Relaxed structures: Pm-3m MgPd(110) on Fm-3m Al(110)

9 cells of MgPd(110) on 11 of Al(110), with [2-2-1] along [3-3-2]; the film is strained by −1.0% and −1.0% in the plane and +0.9% along its normal. The learned potential PET-MAD placed the film on the substrate, for up to three pairs of terminations. DFT then relaxed up to 6 Å on each side of the interface, with the rest of the substrate held and the rest of the film rigid, and the same atoms of each slab alone.

The interface (99 Al, 54 Mg and 54 Pd atoms), relaxed in r2SCAN+rVV10:
207
Lattice="-8.4381 -3.9777 0 5.6254 -11.9332 0 0 0 38.4" pbc="T T F"
Al -2.813 -11.933 6.855
Al 0 -11.933 6.855
Al 2.812 -11.933 6.855
Al -5.626 -7.955 6.855
Al -2.813 -7.955 6.855
Al 0 -7.955 6.855
Al 2.812 -7.955 6.855
Al -5.626 -3.977 6.855
Al -2.813 -3.977 6.855
Al 0 -3.977 6.855
Al 0 0.001 6.855
Al -1.407 -13.923 8.175
Al -4.22 -9.946 8.175
Al -1.407 -9.946 8.175
Al 1.406 -9.946 8.175
Al 4.218 -9.946 8.175
Al -7.033 -5.968 8.175
Al -4.22 -5.968 8.175
Al -1.407 -5.968 8.175
Al 1.406 -5.968 8.175
Al -4.22 -1.99 8.175
Al -1.407 -1.99 8.175
Al -2.812 -11.935 9.647
Al 0.001 -11.935 9.647
Al 2.814 -11.935 9.647
Al -5.624 -7.957 9.647
Al -2.812 -7.957 9.647
Al 0.001 -7.957 9.647
Al 2.814 -7.957 9.647
Al -5.624 -3.979 9.647
Al -2.812 -3.979 9.647
Al 0.001 -3.979 9.647
Al 0.001 -0.001 9.647
Al -1.405 -13.924 11.017
Al -4.218 -9.946 11.017
Al -1.405 -9.946 11.017
Al 1.407 -9.946 11.017
Al 4.22 -9.946 11.017
Al -7.031 -5.968 11.017
Al -4.218 -5.968 11.017
Al -1.405 -5.968 11.017
Al 1.407 -5.968 11.017
Al -4.218 -1.991 11.017
Al -1.405 -1.991 11.017
Al -2.813 -11.933 12.457
Al 0 -11.933 12.457
Al 2.813 -11.933 12.457
Al -5.625 -7.955 12.457
Al -2.813 -7.955 12.457
Al 0 -7.956 12.457
Al 2.813 -7.955 12.457
Al -5.625 -3.978 12.457
Al -2.813 -3.978 12.457
Al 0 -3.978 12.457
Al 0 0 12.457
Al -1.427 -13.913 13.849
Al 1.394 -9.934 13.838
Al -7.002 -5.981 13.844
Al -4.201 -5.973 13.835
Al -1.397 -1.99 13.823
Al 1.402 -13.915 13.873
Al -4.232 -9.942 13.91
Al -1.445 -9.938 13.856
Al 4.204 -9.947 13.884
Al -1.389 -5.964 13.866
Al 1.416 -5.991 13.899
Al -0.059 -11.923 15.219
Al -8.42 -3.985 15.239
Al -2.771 -3.957 15.25
Al -2.889 -11.946 15.338
Al 2.787 -11.945 15.306
Al -5.59 -7.997 15.336
Al -0.018 -7.977 15.299
Al 2.788 -7.959 15.345
Al -2.837 -7.943 15.31
Al -5.593 -3.956 15.267
Al 0.061 -3.976 15.29
Al -1.423 -13.943 16.644
Al 1.337 -9.997 16.612
Al -6.96 -5.949 16.604
Al -4.173 -5.912 16.632
Al -1.357 -1.952 16.577
Al 1.392 -13.89 16.698
Al -1.544 -9.953 16.654
Al 4.192 -10.041 16.699
Al -1.333 -5.932 16.669
Al 1.399 -6.012 16.841
Al -4.258 -9.951 17.003
Al -0.205 -11.917 17.905
Al -8.259 -4.009 18.03
Al -2.653 -3.95 17.956
Al -0.165 -8.061 18.093
Al 2.635 -8.11 18.084
Al -5.579 -7.811 18.094
Al -2.807 -7.808 18.107
Al -5.505 -3.933 18.108
Al 0.145 -3.89 18.118
Al -2.977 -12.139 18.184
Al 2.767 -11.956 18.205
Pd -1.251 -2.01 19.042
Pd 1.044 -10.104 19.12
Pd -4.038 -5.742 19.193
Pd -4.52 -10.988 19.922
Pd 1.548 -4.782 20.044
Mg -1.791 -10.419 20.221
Mg -6.701 -6.077 20.225
Pd -1.531 -7.805 20.259
Mg -1.27 -5.161 20.291
Pd -2.454 -13.117 20.393
Mg 3.325 -9.625 20.44
Pd -6.193 -3.454 20.383
Mg -3.454 -3.01 20.442
Mg 0.146 -12.725 20.511
Mg -4.245 -8.282 20.485
Mg 1.171 -7.446 20.462
Pd 2.693 -12.234 20.606
Mg 5.289 -11.847 20.661
Mg -3.646 -12.001 22.51
Mg -2.738 -6.734 22.53
Pd -0.075 -6.287 22.528
Mg 2.625 -5.859 22.496
Mg -4.918 -4.589 22.497
Mg 0.376 -3.68 22.47
Mg 1.596 -11.109 22.649
Pd -3.103 -9.401 22.553
Mg -0.484 -8.942 22.559
Pd -5.445 -7.192 22.612
Mg -1.774 -1.512 22.636
Mg -1.487 -14.266 22.674
Pd 1.181 -13.843 22.684
Pd -1.028 -11.601 22.678
Pd 4.262 -10.692 22.743
Pd 2.173 -8.496 22.714
Pd -7.536 -5.023 22.698
Pd -2.273 -4.126 22.684
Pd -4.745 -10.932 24.818
Mg -4.289 -8.306 24.799
Pd -1.636 -7.854 24.823
Mg 1.016 -7.389 24.834
Pd -3.834 -5.665 24.82
Mg -1.159 -5.222 24.839
Pd 1.482 -4.776 24.805
Pd -0.67 -2.572 24.843
Pd -2.6 -13.156 24.865
Mg 0.072 -12.715 24.874
Pd 2.734 -12.282 24.863
Mg 5.403 -11.849 24.879
Mg -2.112 -10.498 24.855
Pd 0.534 -10.048 24.859
Mg 3.196 -9.609 24.907
Mg -6.467 -6.112 24.871
Pd -5.987 -3.449 24.859
Mg -3.346 -3.012 24.873
Mg -1.481 -14.27 27.085
Pd 1.175 -13.828 27.085
Mg -3.669 -12.06 27.085
Pd -1.012 -11.618 27.085
Mg 1.644 -11.176 27.085
Pd 4.301 -10.734 27.085
Pd -3.2 -9.408 27.085
Mg -0.543 -8.966 27.085
Pd 2.113 -8.524 27.085
Pd -5.388 -7.198 27.085
Mg -2.731 -6.756 27.085
Pd -0.075 -6.314 27.085
Mg 2.582 -5.872 27.085
Pd -7.575 -4.988 27.085
Mg -4.919 -4.546 27.085
Pd -2.262 -4.104 27.085
Mg 0.394 -3.662 27.085
Mg -1.793 -1.452 27.085
Pd -2.573 -13.162 29.32
Mg 0.082 -12.721 29.286
Pd 2.74 -12.278 29.32
Mg 5.395 -11.837 29.286
Pd -4.761 -10.952 29.32
Mg -2.106 -10.511 29.286
Pd 0.552 -10.068 29.32
Mg 3.207 -9.627 29.286
Mg -4.293 -8.301 29.286
Pd -1.636 -7.858 29.32
Mg 1.02 -7.417 29.286
Mg -6.481 -6.091 29.286
Pd -3.823 -5.649 29.32
Mg -1.168 -5.207 29.286
Pd 1.49 -4.765 29.32
Pd -6.011 -3.439 29.32
Mg -3.356 -2.998 29.286
Pd -0.698 -2.555 29.32
Pd 1.177 -13.822 31.399
Pd -1.011 -11.612 31.399
Pd 4.302 -10.728 31.399
Pd -3.198 -9.402 31.399
Pd 2.114 -8.518 31.399
Pd -5.386 -7.192 31.399
Pd -0.073 -6.308 31.399
Pd -7.574 -4.982 31.399
Pd -2.261 -4.098 31.399
Mg -1.48 -14.263 31.64
Mg -3.667 -12.053 31.64
Mg 1.645 -11.169 31.64
Mg -0.542 -8.959 31.64
Mg -2.73 -6.749 31.64
Mg 2.583 -5.865 31.64
Mg -4.918 -4.539 31.64
Mg 0.395 -3.655 31.64
Mg -1.792 -1.445 31.64

The strained slab of Pm-3m MgPd(110) alone (54 Mg and 54 Pd atoms), relaxed in r2SCAN+rVV10:
108
Lattice="-8.4381 -3.9777 0 5.6254 -11.9332 0 0 0 25.6" pbc="T T F"
Mg 0.087 -12.719 7.066
Mg 5.4 -11.835 7.068
Mg -2.101 -10.509 7.066
Mg 3.212 -9.625 7.066
Mg -4.288 -8.299 7.066
Mg 1.024 -7.415 7.066
Mg -6.476 -6.09 7.066
Mg -1.163 -5.206 7.066
Mg -3.351 -2.996 7.067
Pd -2.569 -13.161 7.378
Pd 2.743 -12.277 7.378
Pd -4.757 -10.951 7.378
Pd 0.556 -10.067 7.378
Pd -1.632 -7.857 7.378
Pd -3.819 -5.648 7.378
Pd 1.494 -4.764 7.378
Pd -6.007 -3.438 7.378
Pd -0.694 -2.554 7.378
Pd 1.179 -13.826 9.423
Pd -1.008 -11.617 9.423
Pd 4.304 -10.733 9.424
Pd -3.196 -9.407 9.424
Pd 2.117 -8.523 9.424
Pd -5.384 -7.197 9.424
Pd -0.071 -6.313 9.424
Pd -7.571 -4.987 9.423
Pd -2.258 -4.104 9.423
Mg -1.478 -14.269 9.495
Mg -3.665 -12.059 9.495
Mg 1.648 -11.175 9.495
Mg -0.54 -8.966 9.495
Mg -2.728 -6.756 9.495
Mg 2.585 -5.872 9.495
Mg -4.915 -4.545 9.495
Mg 0.397 -3.662 9.495
Mg -1.79 -1.452 9.495
Pd -2.574 -13.167 11.708
Mg 0.083 -12.725 11.67
Pd 2.739 -12.283 11.708
Mg 5.396 -11.841 11.67
Pd -4.761 -10.957 11.708
Mg -2.105 -10.515 11.67
Pd 0.552 -10.073 11.708
Mg 3.208 -9.631 11.67
Mg -4.292 -8.305 11.67
Pd -1.636 -7.863 11.708
Mg 1.021 -7.421 11.67
Mg -6.48 -6.095 11.67
Pd -3.824 -5.653 11.708
Mg -1.167 -5.211 11.67
Pd 1.489 -4.769 11.708
Pd -6.011 -3.444 11.708
Mg -3.355 -3.001 11.67
Pd -0.698 -2.56 11.708
Mg -1.482 -14.275 13.915
Pd 1.174 -13.833 13.915
Mg -3.67 -12.065 13.915
Pd -1.013 -11.623 13.915
Mg 1.643 -11.181 13.915
Pd 4.3 -10.739 13.915
Pd -3.201 -9.413 13.915
Mg -0.545 -8.972 13.915
Pd 2.112 -8.53 13.915
Pd -5.389 -7.204 13.915
Mg -2.732 -6.762 13.915
Pd -0.076 -6.32 13.915
Mg 2.581 -5.878 13.915
Pd -7.576 -4.994 13.915
Mg -4.92 -4.552 13.915
Pd -2.263 -4.11 13.915
Mg 0.393 -3.668 13.915
Mg -1.795 -1.458 13.915
Mg 0.081 -12.726 16.116
Mg 5.394 -11.843 16.116
Mg -2.107 -10.517 16.116
Mg 3.206 -9.633 16.116
Mg -4.294 -8.307 16.116
Mg 1.018 -7.423 16.116
Mg -6.482 -6.097 16.116
Mg -1.169 -5.213 16.116
Mg -3.357 -3.003 16.116
Pd -2.574 -13.168 16.151
Pd 2.738 -12.284 16.151
Pd -4.762 -10.958 16.151
Pd 0.551 -10.074 16.151
Pd -1.637 -7.864 16.151
Pd -3.824 -5.654 16.151
Pd 1.489 -4.77 16.151
Pd -6.012 -3.444 16.151
Pd -0.699 -2.56 16.151
Pd 1.176 -13.827 18.229
Pd -1.012 -11.617 18.229
Pd 4.301 -10.734 18.229
Pd -3.2 -9.408 18.229
Pd 2.113 -8.524 18.229
Pd -5.387 -7.198 18.229
Pd -0.074 -6.314 18.229
Pd -7.575 -4.988 18.229
Pd -2.262 -4.104 18.229
Mg -1.481 -14.268 18.47
Mg -3.668 -12.058 18.47
Mg 1.644 -11.174 18.47
Mg -0.543 -8.965 18.47
Mg -2.731 -6.755 18.47
Mg 2.582 -5.871 18.47
Mg -4.919 -4.545 18.47
Mg 0.394 -3.661 18.47
Mg -1.793 -1.451 18.47
